Relaxed structures: amorphous SiO2/HfO2 with an oxide layer of 75% Lu and 25% Y

Each slab has the added oxide between SiO2 below and HfO2 above. Learned potentials melted, quenched and relaxed it. DFT then relaxed only its middle, for up to 12 steps.

A slab (Hf24Lu6O108Si24Y2), relaxed in r2SCAN:
164
Lattice="10.5 0 0 0 10.5 0 0 0 29" pbc="T T F"
O 3.771 7.743 5.309
O 9.585 5.311 5.413
O 9.465 2.635 5.536
O 9.933 0.17 5.587
O 1.26 6.575 5.586
O 5.697 9.625 5.59
O 1.648 9.165 5.687
O 7.476 1.032 5.95
Si 2.315 7.725 6.005
O 9.752 8.157 5.966
O 6.062 6.858 6.08
Si 5.131 8.196 6.096
Si 10.224 6.617 6.151
Si 9.016 1.282 6.303
O 4.958 1.707 6.286
Si 9.757 3.975 6.341
Si 0.182 9.459 6.303
Si 6.038 0.501 6.413
O 5.662 4.224 6.655
O 0.708 3.971 7.058
Si 4.71 3.021 7.224
O 3.136 3.356 7.252
Si 5.891 5.716 7.254
O 8.655 4.036 7.529
O 2.402 7.455 7.616
O 9.818 6.382 7.722
O 4.741 8.423 7.667
O 9.345 1.273 7.924
O 0.458 9.829 7.879
O 6.136 0.165 7.972
Si 1.774 3.389 8.123
O 4.539 5.926 8.146
O 7.151 5.95 8.243
Si 8.667 5.42 8.363
Si 3.788 7.325 8.422
O 1.317 1.88 8.554
Si 0.189 0.711 8.713
O 5.104 2.772 8.769
O 1.928 4.468 9.319
Si 5.794 9.875 9.373
O 6.839 8.657 9.795
O 4.319 9.34 9.833
O 8.98 5.233 9.932
O 3.113 6.942 9.934
O 0.036 0.417 10.236
Si 2.041 5.71 10.325
O 6.229 0.521 10.437
Si 5.309 3.169 10.35
O 0.677 6.511 10.544
O 4.713 4.643 10.719
O 9.071 7.753 10.812
O 6.867 3.24 10.914
Si 9.657 6.218 11.014
Si 7.579 8.364 11.213
O 4.498 2.09 11.306
Lu 3.613 8.57 11.697
Y 10.24 9.653 11.745
Si 5.466 0.874 11.812
O 2.424 5.135 11.806
Si 4.053 5.238 12.094
O 8.051 9.652 12.082
O 9.06 2.226 12.268
Si 7.537 2.774 12.334
O 6.891 7.411 12.273
O 9.5 5.738 12.518
O 4.277 6.77 12.464
O 1.708 8.965 12.599
O 4.929 10.066 12.594
O 6.598 1.496 12.82
O 4.491 4.267 13.312
O 0.163 0.464 13.531
Si 10.057 2.014 13.596
O 0.634 3.167 13.627
O 7.364 3.792 13.607
Lu 7.621 6.073 13.823
Lu 6.799 9.525 13.966
Lu 0.696 5.166 14.191
Hf 1.159 9.352 14.548
O 0.47 7.469 14.579
Si 4.7 4.852 14.812
O 8.256 8.001 14.783
O 9.076 2.03 14.891
O 5.654 6.158 14.889
O 9.252 5.78 15.227
O 6.474 0.656 15.318
O 3.245 5.447 15.294
Hf 7.245 2.438 15.43
O 5.589 8.747 15.478
Si 9.609 7.472 15.603
O 2.759 9.164 15.613
O 5.45 3.747 15.755
O 10.136 9.345 15.927
Hf 4.144 7.59 16.005
O 0.894 4.705 16.206
O 7.626 3.521 17.067
O 9.879 7.131 17.214
Lu 6.052 10.161 17.232
O 7.898 1.042 17.353
Lu 9.544 4.871 17.392
Hf 2.491 5.014 17.389
O 4.535 6.124 17.441
O 2.209 7.098 17.404
O 4.287 0.871 17.534
O 0.656 1.039 17.49
O 7.534 5.925 17.613
Hf 5.959 4.666 17.714
Hf 9.522 10.261 17.661
O 4.502 8.671 17.755
Y 2.493 10.089 17.915
O 3.958 3.705 17.982
O 7.811 8.992 18.173
O 1.252 3.977 18.548
O 0.294 9.195 18.723
O 9.369 3.367 19.017
Hf 7.868 7.222 19.028
Hf 0.914 7.409 19.031
Hf 4.4 2.084 19.086
Hf 0.604 2.246 19.125
Hf 7.779 2.184 19.053
O 6.13 3.402 19.233
Hf 4.06 7.304 19.175
O 6.067 0.846 19.523
O 2.518 1.214 19.538
O 9.616 6.293 19.549
O 9.434 0.864 19.554
O 2.574 5.98 19.585
O 6.008 6.415 19.579
O 2.596 8.636 19.553
O 0.785 2.087 21.23
O 4.29 2.086 21.223
O 7.789 2.087 21.226
O 0.79 7.338 21.24
O 4.292 7.339 21.24
O 7.793 7.341 21.241
O 0.791 4.812 21.427
O 4.291 4.812 21.423
O 7.79 4.815 21.428
O 0.789 10.06 21.427
O 4.29 10.059 21.426
O 7.79 10.06 21.434
Hf 2.539 0.676 21.71
Hf 6.039 0.675 21.712
Hf 9.539 0.678 21.715
Hf 2.541 5.929 21.721
Hf 6.04 5.93 21.72
Hf 9.541 5.93 21.722
Hf 0.789 3.341 22.814
Hf 4.29 3.339 22.808
Hf 7.788 3.339 22.812
Hf 0.789 8.594 22.822
Hf 4.289 8.593 22.823
Hf 7.79 8.592 22.826
O 2.541 2.048 23.179
O 6.038 2.045 23.181
O 9.536 2.047 23.187
O 2.541 4.488 23.241
O 6.037 4.487 23.241
O 9.539 4.488 23.242
O 2.539 7.3 23.194
O 6.041 7.297 23.196
O 9.542 7.299 23.197
O 2.539 9.743 23.244
O 6.036 9.741 23.247
O 9.54 9.743 23.248

A slab (Hf24Lu6O108Si24Y2), relaxed in r2SCAN:
164
Lattice="10.5 0 0 0 10.5 0 0 0 29" pbc="T T F"
O 0.125 0.099 5.129
O 0.422 7.996 5.186
O 2.744 9.601 5.336
O 8.546 9.056 5.432
O 8.246 1.367 5.553
Si 1.164 9.407 5.594
O 7.656 3.997 5.737
O 8.871 6.288 5.696
Si 9.131 0.048 5.835
Si 9.46 7.758 5.916
O 4.395 0.877 6.285
O 6.388 6.367 6.273
O 4.925 8.612 6.35
Si 7.792 2.586 6.543
Si 7.702 5.45 6.472
Si 3.871 9.848 6.52
O 3.899 6.18 6.993
Si 5.206 7.167 7.033
O 3.931 3.467 7.097
O 6.352 2.299 7.196
O 1.158 9.436 7.206
Si 4.771 2.083 7.329
O 9.299 10.493 7.465
O 9.624 7.905 7.552
O 8.867 2.793 7.754
Si 3.706 4.853 7.929
Si 10.282 9.322 8.012
O 7.91 5.144 8.077
O 3.472 9.816 8.108
O 2.251 5.004 8.627
O 5.641 7.363 8.598
O 1.934 2.011 8.671
O 4.45 1.598 8.842
Si 8.786 3.986 8.865
Si 3.068 0.758 8.977
O 10.441 4.193 8.986
O 4.888 4.92 9.066
Si 1.478 3.6 9.196
O 10.319 9.553 9.619
Si 5.378 6.284 9.812
O 8.41 3.739 10.368
O 2.941 0.171 10.471
O 6.695 6.067 10.746
O 1.541 3.545 10.778
O 4.175 6.662 10.879
Si 9.656 10 11.032
O 8.066 10.328 11
Lu 10.158 4.146 11.48
O 5.399 0.069 11.609
O 10.471 0.798 11.634
Si 3.856 0.578 11.755
O 3.82 2.194 11.883
O 10.243 6.134 11.934
Si 6.937 0.371 12.088
O 10 8.777 12.07
O 7.061 1.99 12.251
Si 6.956 5.897 12.345
Si 3.945 6.133 12.405
O 3.206 4.699 12.562
Si 9.573 7.318 12.749
O 7.706 4.516 12.806
Si 3.003 3.134 12.926
O 7.951 7.093 12.851
O 5.474 5.968 13.04
O 3.084 10.437 13.039
Si 0.201 1.53 13.076
O 1.422 2.604 13.107
O 9.431 2.619 13.219
Si 7.767 2.958 13.331
O 3.1 7.18 13.32
O 7.269 10.209 13.504
Lu 1.669 8.842 13.658
O 0.37 0.37 14.188
O 10.312 7.522 14.198
O 3.659 2.84 14.38
O 7.207 2.84 14.814
Lu 3.259 0.715 15.162
O 5.803 7.932 15.449
O 2.89 9.047 15.352
Lu 3.637 7.016 15.534
Y 6.601 9.978 15.457
O 5.176 1.058 15.798
Y 5.293 3.28 15.828
O 5.251 5.528 16.012
O 2.283 5.587 16.178
O 7.856 5.967 16.248
Si 6.388 6.655 16.24
Lu 9.813 7.366 16.313
Lu 0.019 0.375 16.379
O 1.799 1.562 16.38
O 8.29 8.949 16.492
O 0.664 8.953 16.573
O 3.68 3.503 17.932
O 6.349 3.516 17.921
O 6.322 7.113 17.875
O 3.562 7.297 17.896
O 9.055 0.558 18.002
O 0.949 6.95 18.026
O 3.556 0.029 18.069
O 6.502 0.083 18.053
O 1.075 3.613 18.101
Hf 2.23 5.28 18.091
O 8.819 3.592 18.197
Hf 2.086 8.856 18.231
O 1.095 0.185 18.302
O 8.838 7.072 18.34
Hf 2.234 1.919 18.368
Hf 7.623 5.261 18.413
Hf 7.567 8.835 18.448
Hf 7.536 1.889 18.546
Hf 4.766 7.112 19.55
Hf 4.862 0.058 19.565
Hf 4.88 3.608 19.572
Hf 10.177 0.182 19.728
Hf 10.234 3.637 19.686
O 6.048 5.365 19.69
Hf 10.282 7.006 19.743
O 0.753 8.809 19.803
O 5.972 8.776 19.759
O 6.006 1.849 19.85
O 0.844 5.326 19.929
O 3.528 5.369 19.917
O 0.796 1.92 19.959
O 3.519 1.88 20.046
O 3.443 8.806 20.048
O 8.765 5.32 20.12
O 8.716 9.068 20.062
O 8.724 1.853 20.165
O 4.618 0.117 21.753
O 9.87 0.118 21.765
O 4.618 3.624 21.759
O 9.869 3.621 21.766
O 4.617 7.117 21.756
O 9.87 7.115 21.765
O 2.088 3.621 21.946
O 2.091 0.117 21.951
O 7.343 0.118 21.955
O 7.343 3.619 21.956
O 2.088 7.115 21.952
O 7.342 7.119 21.958
Hf 3.207 1.87 22.233
Hf 8.46 1.868 22.246
Hf 3.208 5.368 22.238
Hf 8.46 5.37 22.249
Hf 3.206 8.866 22.235
Hf 8.458 8.869 22.247
Hf 0.625 0.117 23.346
Hf 5.868 0.117 23.34
Hf 0.626 3.617 23.347
Hf 5.872 3.619 23.343
Hf 0.623 7.116 23.35
Hf 5.867 7.118 23.344
O 4.575 1.869 23.707
O 9.83 1.868 23.72
O 4.574 5.377 23.717
O 9.827 5.374 23.726
O 4.575 8.87 23.708
O 9.831 8.87 23.719
O 1.773 1.87 23.763
O 7.016 1.868 23.767
O 1.772 5.363 23.77
O 7.016 5.367 23.771
O 1.773 8.865 23.768
O 7.017 8.869 23.771

A slab (Hf24Lu6O108Si24Y2), relaxed in r2SCAN:
164
Lattice="10.5 0 0 0 10.5 0 0 0 29" pbc="T T F"
O 7.008 1.477 5.198
O 7.602 4.289 5.231
O 7.91 9.407 5.284
O 3.692 1.853 5.399
O 3.615 4.779 5.499
O 8.846 6.849 5.457
O 2.352 7.379 5.574
O 5.194 10.15 5.602
O 0.074 8.82 5.807
Si 6.789 10.482 5.843
O 2.514 9.981 5.9
Si 7.038 2.917 5.968
Si 9.007 8.393 6.009
Si 7.943 5.652 6.104
Si 3.836 0.393 6.152
Si 3.943 3.288 6.153
Si 2.973 6.073 6.321
Si 1.629 8.667 6.295
O 6.534 6.389 6.416
O 5.534 3.272 6.509
O 8.116 2.613 7.134
O 1.665 5.462 7.073
O 4.109 6.675 7.327
O 2.869 3.189 7.383
O 8.678 5.124 7.468
O 6.96 10.434 7.463
O 8.649 8.45 7.608
O 0.127 3.354 7.686
Si 5.672 6.67 7.747
O 3.984 0.674 7.758
Si 1.584 4.051 7.851
O 1.655 8.47 7.921
Si 9.042 3.619 7.982
O 6.181 8.06 8.443
Si 7.398 9.168 8.384
O 5.913 5.393 8.715
Si 3.767 0.752 9.357
O 8.745 3.501 9.541
O 1.697 4.212 9.457
Si 2.168 8.743 9.45
O 2.477 10.342 9.63
O 3.519 8.027 9.93
O 7.843 9.56 9.851
O 5.263 0.468 10.065
Si 6.028 4.883 10.227
O 3.646 2.127 10.291
O 5.956 3.279 10.323
O 0.954 8.335 10.461
O 7.463 5.469 10.755
Si 5.203 1.95 10.894
Si 1.058 4.121 10.932
Si 8.728 4.421 10.888
O 10.222 5.074 11.012
O 4.804 5.63 11.035
O 0.529 2.61 11.371
Si 8.099 9.767 11.427
Lu 4.828 8.042 11.487
O 8.71 0.804 11.602
O 0.713 0.037 11.802
O 2.221 4.751 11.875
O 9.268 8.758 11.942
Si 0.399 8.933 11.86
Si 10.265 1.318 12.038
O 8.408 3.525 12.128
O 6.723 9.38 12.221
Si 3.723 5.223 12.284
O 5.703 1.683 12.4
O 4.01 9.304 12.944
O 3.744 6.707 12.961
O 4.47 4.075 13.073
O 1.009 8.317 13.209
O 10.031 1.476 13.636
Lu 5.521 0.06 13.707
Lu 7.962 2.475 13.758
Y 2.783 8.227 14.298
O 7.284 0.65 14.879
O 9.321 3.753 14.898
Lu 4.364 3.608 15.042
O 2.501 4.696 15.016
O 4.171 1.504 15.101
O 6.576 3.556 15.08
Lu 0.176 0.533 15.439
O 2.181 10.229 15.405
Hf 0.758 4.224 15.652
O 4.609 9.544 15.771
Si 3.557 0.306 15.994
Lu 8.799 7.66 15.963
O 0.872 2.322 16.22
Hf 7.961 4.44 16.216
O 10.214 5.908 16.16
O 7.166 6.228 16.299
O 10.218 9.159 16.299
Si 7.572 0.318 16.459
O 7.376 9.206 16.586
O 8.943 1.084 16.884
O 6.302 0.735 17.453
O 3.668 0.6 17.62
O 1.337 4.228 17.746
O 4.08 7.604 17.732
O 6.756 3.837 17.762
O 4.191 3.94 17.797
O 9.301 4.058 17.829
Hf 5.279 9.251 17.848
O 9.254 7.407 17.986
O 1.36 7.506 17.979
Y 5.577 5.895 18.105
O 0.9 0.472 18.16
Hf 0.156 2.367 18.236
Hf 0.191 5.849 18.304
Hf 0.158 9.109 18.344
Hf 5.5 2.35 18.41
O 6.464 8.022 18.761
Hf 2.87 4.099 19.407
Hf 2.867 7.503 19.434
Hf 2.646 0.535 19.514
O 1.704 2.406 19.535
Hf 8.045 3.856 19.559
O 7.05 5.659 19.628
Hf 8.112 7.414 19.632
O 1.725 5.774 19.704
O 4.297 9.509 19.673
O 6.738 2.421 19.849
O 1.747 9.227 19.751
O 4.117 2.227 19.883
O 9.557 2.479 19.895
O 4.208 5.811 19.876
O 9.412 9.084 19.897
O 9.533 5.777 19.96
O 8.323 0.537 21.602
O 3.073 0.554 21.602
O 3.074 4.048 21.596
O 8.323 4.038 21.596
O 8.323 7.541 21.6
O 3.073 7.557 21.599
O 0.352 0.548 21.798
O 5.602 0.545 21.795
O 0.352 4.045 21.798
O 5.602 4.045 21.792
O 5.602 7.548 21.794
O 0.35 7.55 21.799
Hf 4.487 2.296 22.081
Hf 9.738 2.295 22.083
Hf 4.49 5.797 22.077
Hf 9.74 5.794 22.083
Hf 4.486 9.298 22.084
Hf 9.736 9.297 22.086
Hf 7.072 0.54 23.186
Hf 1.823 0.55 23.189
Hf 1.828 4.048 23.184
Hf 7.075 4.04 23.182
Hf 7.073 7.541 23.185
Hf 1.825 7.551 23.186
O 0.677 2.3 23.614
O 3.121 2.303 23.558
O 5.926 2.294 23.609
O 8.367 2.289 23.555
O 0.683 5.8 23.609
O 3.123 5.8 23.55
O 5.93 5.794 23.606
O 8.372 5.785 23.555
O 0.675 9.302 23.615
O 3.118 9.302 23.559
O 5.925 9.293 23.613
O 8.367 9.286 23.56

A slab (Hf24Lu6O108Si24Y2), relaxed in r2SCAN:
164
Lattice="10.5 0 0 0 10.5 0 0 0 29" pbc="T T F"
O 0.666 5.363 5.139
O 9.705 2.914 5.221
O 2.442 7.147 5.508
O 10.183 0.298 5.648
O 4.953 0.424 5.579
O 7.594 1.298 5.659
O 0.193 8.203 5.745
O 2.316 9.972 5.745
Si 9.18 1.547 5.997
Si 10.303 4.247 5.954
O 4.221 5.457 5.987
Si 0.956 6.766 5.962
O 5.508 2.968 6.114
O 4.506 8.368 6.207
Si 0.749 9.684 6.211
Si 6.073 1.426 6.261
O 6.653 5.391 6.252
Si 3.874 9.891 6.282
O 9.153 5.271 6.413
Si 3.725 6.947 6.444
Si 5.353 4.503 6.632
O 0.578 3.699 7.276
Si 7.882 5.614 7.258
O 9.308 1.839 7.596
O 0.909 6.389 7.561
O 6.154 0.969 7.827
O 0.769 9.697 7.844
O 3.804 10.355 7.846
O 7.91 7.113 7.908
O 3.369 6.848 8.041
O 5.13 4.514 8.253
Si 10.492 2.656 8.371
O 7.689 4.542 8.479
O 1.204 1.643 8.749
Si 2.011 6.292 8.747
Si 4.909 0.551 8.796
O 4.156 2.143 9.048
O 2.594 4.672 9.038
Si 0.79 0.141 9.147
Si 4.005 3.772 9.197
Si 7.866 7.207 9.528
O 9.893 3.535 9.587
O 9.765 0.298 9.673
O 8.367 8.691 9.827
Si 8.53 4.411 9.895
O 6.355 7.071 10.127
O 8.814 6.034 10.199
O 1.49 6.727 10.205
O 5.278 10.381 10.152
O 1.574 10.195 10.524
Si 8.851 9.937 10.672
O 4.432 4.068 10.763
O 7.877 3.693 11.159
O 7.813 0.457 11.334
Si 1.437 6.108 11.728
Si 6.12 7.331 11.72
O 9.917 9.401 11.849
Si 0.723 10.465 11.909
O 4.939 8.429 12.042
O 0.656 4.795 12.142
Si 4.416 4.888 12.106
Lu 5.868 10.418 12.086
O 0.12 1.399 12.226
O 3.077 5.903 12.221
O 7.479 7.94 12.315
O 5.617 5.924 12.367
Lu 8.722 2.274 12.46
O 1.038 7.33 12.707
O 4.371 1.15 12.908
O 1.715 9.986 13.155
Y 3.181 8.026 13.279
O 4.474 3.879 13.397
Lu 9.209 7.581 13.509
Si 3.826 2.325 13.828
O 7.628 0.851 13.899
O 2.316 2.814 14.055
O 9.252 3.464 14.246
Lu 0.784 4.24 14.17
O 7.588 6.261 14.543
O 9.993 9.766 14.544
Si 1.145 9.866 14.717
Si 8.417 10.326 14.849
O 10.077 6.076 14.913
O 4.835 7.97 14.878
O 7.771 8.844 14.864
O 1.908 8.5 15.162
O 4.454 2.196 15.343
Hf 8.417 4.728 15.612
O 2.267 5.582 15.649
O 1.5 0.561 15.679
O 6.459 3.969 15.728
Lu 4.167 4.46 15.655
Hf 6.628 7.391 15.845
O 8.322 0.464 16.339
Y 6.27 1.883 16.483
Lu 3.473 7.8 16.568
O 5.055 6.198 16.763
Hf 0.526 6.332 16.755
O 10.114 4.512 16.964
O 7.65 5.986 17.145
O 9.95 7.953 17.213
O 3.632 9.736 17.512
O 7.16 8.575 17.598
Hf 1.735 0.704 17.653
O 4.444 3.703 17.666
O 7.436 3.173 17.837
Hf 8.956 9.668 17.845
O 0.916 2.405 17.87
O 1.96 7.362 17.868
Hf 6.195 4.862 18.03
O 0.437 9.972 18.358
O 5.524 1.264 18.871
Hf 0.327 3.957 18.974
O 0.286 5.981 18.954
O 8.361 0.563 19.096
O 2.94 1.182 19.243
Hf 0.715 7.994 19.318
Hf 4.139 10.061 19.361
Hf 3.983 2.877 19.456
O 6.141 6.187 19.46
Hf 7.195 7.754 19.502
Hf 7.483 2.195 19.574
O 9.158 8.52 19.732
O 9.15 3.511 19.925
O 5.834 3.653 19.941
O 2.26 3.858 19.877
O 2.401 9.042 19.969
O 5.794 9.064 19.971
O 0.517 2.45 21.613
O 4.019 2.447 21.609
O 7.518 2.451 21.608
O 0.525 7.701 21.595
O 4.019 7.699 21.606
O 7.519 7.701 21.599
O 0.525 4.975 21.798
O 4.022 4.975 21.799
O 7.522 4.979 21.796
O 0.523 10.23 21.792
O 4.024 10.226 21.805
O 7.521 10.229 21.799
Hf 2.273 3.86 22.092
Hf 5.772 3.861 22.087
Hf 9.271 3.863 22.093
Hf 2.272 9.112 22.084
Hf 5.773 9.113 22.089
Hf 9.272 9.116 22.078
Hf 0.521 1.195 23.193
Hf 4.023 1.198 23.194
Hf 7.522 1.2 23.192
Hf 4.024 6.446 23.189
Hf 0.525 6.452 23.181
Hf 7.523 6.451 23.184
O 9.273 7.747 23.549
O 2.268 0.05 23.613
O 5.775 0.05 23.62
O 9.274 0.052 23.609
O 2.272 2.492 23.568
O 5.77 2.492 23.563
O 9.265 2.496 23.57
O 2.275 5.302 23.614
O 5.773 5.3 23.612
O 9.274 5.306 23.612
O 2.267 7.744 23.559
O 5.775 7.741 23.561

A slab (Hf24Lu6O108Si24Y2), relaxed in r2SCAN:
164
Lattice="10.5 0 0 0 10.5 0 0 0 30" pbc="T T F"
O 9.567 7.525 5.521
O 6.724 8.22 5.499
O 1.742 6.793 5.977
O 4.538 7.1 6.02
Si 8.147 7.855 6.289
Si 5.357 8.448 6.438
Si 0.199 6.823 6.499
O 7.968 3.675 6.669
O 10.166 5.298 6.749
Si 3.17 6.574 6.749
O 4.016 9.436 6.78
O 5.403 3.307 6.949
O 6.979 1.038 6.962
O 3.407 5.007 7
O 7.877 6.436 7.133
O 8.493 9.266 7.071
Si 6.842 2.643 7.297
Si 8.683 5.002 7.355
O 6.141 8.973 7.795
Si 7.304 10.127 7.782
Si 4.506 4.257 7.916
O 0.11 7.643 7.901
O 3.148 7.397 8.153
Si 3.329 9.028 8.228
O 1.824 9.548 8.478
O 5.345 5.358 8.829
O 6.963 2.756 8.907
O 3.683 3.305 8.927
O 8.854 4.557 8.928
Si 0.592 8.653 9.065
O 7.638 0.006 9.309
O 4.172 9.455 9.544
O 10.077 9.801 9.548
O 9.391 1.949 9.555
Si 8.332 3.201 9.697
Si 9.041 0.418 10.033
Si 5.381 5.785 10.344
O 0.829 7.78 10.412
Si 3.422 3.625 10.541
O 4.47 7.075 10.591
O 6.899 6.109 10.742
Si 4.834 8.642 10.774
O 2.082 4.503 10.929
O 6.458 8.689 10.924
O 4.669 4.554 11.132
O 8.046 3.358 11.264
O 3.492 2.311 11.463
O 8.863 7.635 11.51
Si 7.266 7.437 11.613
O 9.019 0.34 11.656
Si 10.45 7.71 11.772
O 4.111 9.093 12.112
O 5.962 2.096 12.35
Si 1.817 5.199 12.402
O 0.534 6.366 12.534
Si 7.161 3.186 12.623
O 0.214 9.039 12.721
Si 4.412 2.093 12.808
O 2.99 6.24 12.838
Si 9.742 10.405 13.04
O 6.596 4.576 13.089
O 6.627 7.243 13.078
O 3.915 0.725 13.471
O 1.588 4.165 13.595
Si 4.138 9.631 13.623
O 0.053 1.156 13.722
Y 4.916 5.541 13.711
O 8.037 2.646 13.874
O 4.149 3.299 13.91
O 8.747 9.895 14.194
O 2.867 8.953 14.416
O 5.453 9.275 14.448
Lu 1.667 7.154 14.491
O 8.826 7.407 14.932
Hf 6.844 7.957 14.981
Si 10.448 1.55 15.337
Hf 2.651 3.461 15.344
Si 7.59 2.29 15.4
O 6.424 1.199 15.49
O 2.847 5.632 15.457
O 5.649 6.512 15.6
O 0.829 2.809 15.825
Hf 9.502 8.972 15.847
O 0.386 0.146 16.029
O 3.254 1.486 16.016
O 8.996 1.768 16.013
O 0.823 8.142 16.196
O 7.036 3.448 16.44
Y 2.424 9.976 16.389
O 7.64 8.964 16.667
Lu 5.133 1.881 16.912
O 3.996 3.849 16.98
Lu 4.078 6.283 17.03
O 3.938 8.45 17.263
Lu 7.353 4.204 18.377
O 5.301 0.199 18.57
O 9.247 5.302 18.605
O 2.327 5.291 18.713
O 5.362 5.454 18.654
Lu 7.396 9.474 18.671
O 9.425 10.492 18.728
O 2.191 2.655 18.752
O 2.167 10.376 18.756
O 1.999 7.94 18.927
O 5.721 2.795 19.012
Lu 0.32 3.808 18.974
Hf 3.791 3.855 19.112
O 8.694 2.77 19.23
O 8.953 8.035 19.212
Hf 3.877 9.039 19.16
Hf 0.336 9.023 19.342
O 5.919 8.174 19.455
Hf 5.454 1.244 20.328
Hf 9.237 1.228 20.291
Hf 2.126 1.294 20.275
Hf 9.232 6.359 20.285
Hf 2.088 6.493 20.342
Hf 5.511 6.476 20.388
O 0.415 2.34 20.53
O 7.333 0.302 20.648
O 3.814 2.425 20.644
O 3.795 7.614 20.614
O 0.396 5.098 20.747
O 7.355 5.497 20.701
O 3.886 5.112 20.826
O 0.364 7.603 20.762
O 0.438 10.344 20.847
O 3.904 10.405 20.814
O 2.119 1.087 22.482
O 5.63 1.088 22.479
O 9.124 1.093 22.479
O 2.127 6.336 22.474
O 5.622 6.338 22.477
O 9.123 6.341 22.474
O 2.125 3.807 22.67
O 5.623 3.809 22.667
O 9.124 3.814 22.674
O 2.122 9.059 22.672
O 5.623 9.06 22.676
O 9.123 9.064 22.67
Hf 0.375 4.925 22.957
Hf 3.874 4.925 22.957
Hf 7.373 4.927 22.957
Hf 0.373 10.179 22.963
Hf 3.873 10.173 22.962
Hf 7.373 10.179 22.964
Hf 2.123 2.34 24.065
Hf 5.624 2.341 24.061
Hf 9.123 2.341 24.066
Hf 2.122 7.586 24.06
Hf 5.622 7.588 24.063
Hf 9.122 7.591 24.059
O 0.371 1.045 24.44
O 3.875 1.044 24.432
O 7.377 1.046 24.439
O 0.375 6.295 24.428
O 3.873 6.292 24.432
O 7.372 6.295 24.431
O 0.374 3.488 24.489
O 3.874 3.486 24.487
O 7.371 3.489 24.486
O 0.371 8.736 24.487
O 3.87 8.735 24.491
O 7.373 8.737 24.489

A slab (Hf24Lu6O108Si24Y2), relaxed in r2SCAN:
164
Lattice="10.5 0 0 0 10.5 0 0 0 29" pbc="T T F"
O 8.241 4.316 5.114
O 5.349 4.508 5.246
O 0.232 5.026 5.233
O 10.277 2.437 5.635
O 2.716 5.594 5.647
O 0.695 7.567 5.703
Si 9.689 3.949 5.819
Si 6.854 4.629 5.928
O 0.072 10.287 5.882
O 8.18 1.117 6.075
Si 1.188 6.043 6.051
O 2.595 9.152 6.062
Si 3.985 4.705 6.172
O 5.634 1.477 6.295
Si 9.772 1.103 6.434
O 3.477 3.138 6.41
O 6.851 6.189 6.438
Si 0.996 9.025 6.37
O 5.046 8.304 6.875
Si 7.044 1.832 6.99
Si 4.295 1.884 7.107
O 6.988 3.467 7.08
Si 3.743 9.258 7.211
O 3.729 0.395 7.425
O 9.613 4.097 7.446
O 4.532 5.652 7.422
Si 5.669 6.847 7.378
O 0.929 5.877 7.661
O 0.747 9.041 7.981
O 9.845 1.242 8.085
O 7.288 1.22 8.486
O 4.702 2.615 8.492
Si 10.188 5.199 8.485
O 3.22 8.6 8.604
O 8.946 6.193 8.769
O 6.398 7.083 8.803
Si 8.717 0.965 9.24
Si 1.748 8.579 9.249
Si 7.624 6.466 9.634
O 2.987 4.455 9.662
O 9.023 9.948 9.782
Si 3.909 3.079 9.862
O 0.38 4.755 9.86
O 1.663 7.088 9.992
O 7.11 5.046 10.158
Si 1.808 5.413 10.306
O 2.94 1.848 10.385
O 8.775 1.987 10.47
O 1.726 9.685 10.485
O 7.945 7.614 10.709
O 5.039 3.45 10.961
Si 8.39 9.159 11.054
Si 2.806 0.388 11.151
O 4.196 10.152 11.244
Si 6.263 4.47 11.415
O 7.122 9.944 11.554
O 1.923 5.333 11.908
Si 8.683 2.606 11.962
O 7.38 3.577 12.174
O 5.548 5.693 12.176
O 10.099 3.244 12.316
O 9.535 8.783 12.25
Lu 5.479 8.866 12.29
O 2.076 0.527 12.618
Lu 1.641 8.571 12.857
O 3.589 7.91 13.038
O 8.392 1.457 13.093
O 9.205 6.261 13.121
Y 3.721 5.534 13.285
Lu 0.209 4.885 13.372
Si 8.803 7.753 13.401
O 7.231 8.065 13.549
O 1.318 6.765 14.142
O 5.195 9.663 14.312
Lu 2.109 1.803 14.426
O 2.025 4.156 14.601
Si 8.241 1.784 14.665
O 5.101 4.14 14.677
O 9.363 8.43 14.816
O 1.95 9.355 14.87
O 9.021 3.183 14.98
O 3.993 1.745 15.138
O 6.656 1.867 15.126
O 3.762 6.569 15.202
Hf 3.885 8.598 15.267
Y 7.152 9.475 15.287
O 8.838 0.466 15.395
Si 5.246 2.706 15.447
Hf 1.746 5.856 15.856
Hf 0.14 9.473 15.911
O 0.909 0.98 16.023
O 10.361 5.048 16.065
O 5.795 7.818 16.198
Si 9.001 4.179 16.309
Lu 5.479 5.512 16.381
O 7.595 4.909 16.462
O 0.786 7.686 16.822
O 5.257 3.195 17.035
O 3.203 5.819 17.388
O 3.929 9.321 17.413
O 9.283 3.028 17.534
O 7.113 9.785 17.55
O 9.822 9.985 17.718
Hf 0.318 1.417 17.874
Hf 5.699 8.484 18.087
O 1.58 2.946 18.303
O 8.979 6.316 18.488
O 5.646 6.41 18.469
Hf 0.264 7.281 18.72
O 1.599 0.389 18.877
Lu 5.293 2.749 19.092
O 7.13 1.449 19.234
Hf 3.42 6.442 19.23
Hf 8.33 10.005 19.213
O 1.45 5.678 19.269
O 2.052 8.087 19.317
Hf 3.113 9.87 19.337
Hf 8.432 2.972 19.404
O 6.923 4.274 19.579
Hf 7.427 6.291 19.565
O 7.133 8.316 19.597
O 9.644 1.244 19.773
O 4.301 1.018 19.861
Hf 1.615 3.841 19.922
O 3.877 4.504 19.879
O 4.47 8.231 19.86
O 9.717 8.461 19.928
O 10 4.24 20.002
O 3.069 2.902 21.53
O 8.318 2.896 21.53
O 3.068 6.397 21.53
O 8.317 6.399 21.53
O 3.067 9.896 21.529
O 8.317 9.898 21.531
O 0.348 2.897 21.726
O 5.596 2.897 21.728
O 0.346 6.393 21.727
O 5.596 6.399 21.725
O 0.344 9.896 21.727
O 5.597 9.898 21.727
Hf 4.485 1.146 22.011
Hf 9.733 1.147 22.012
Hf 4.483 4.648 22.013
Hf 9.733 4.644 22.013
Hf 4.483 8.148 22.012
Hf 9.732 8.144 22.012
Hf 1.821 2.896 23.116
Hf 7.07 2.897 23.117
Hf 1.82 6.394 23.116
Hf 7.069 6.397 23.115
Hf 1.819 9.895 23.113
Hf 7.071 9.897 23.117
O 0.675 1.147 23.539
O 3.117 1.148 23.482
O 5.925 1.146 23.542
O 8.367 1.15 23.488
O 0.673 4.645 23.543
O 3.116 4.65 23.488
O 5.923 4.648 23.54
O 8.364 4.648 23.485
O 0.676 8.145 23.537
O 3.117 8.146 23.487
O 5.926 8.149 23.539
O 8.368 8.147 23.488
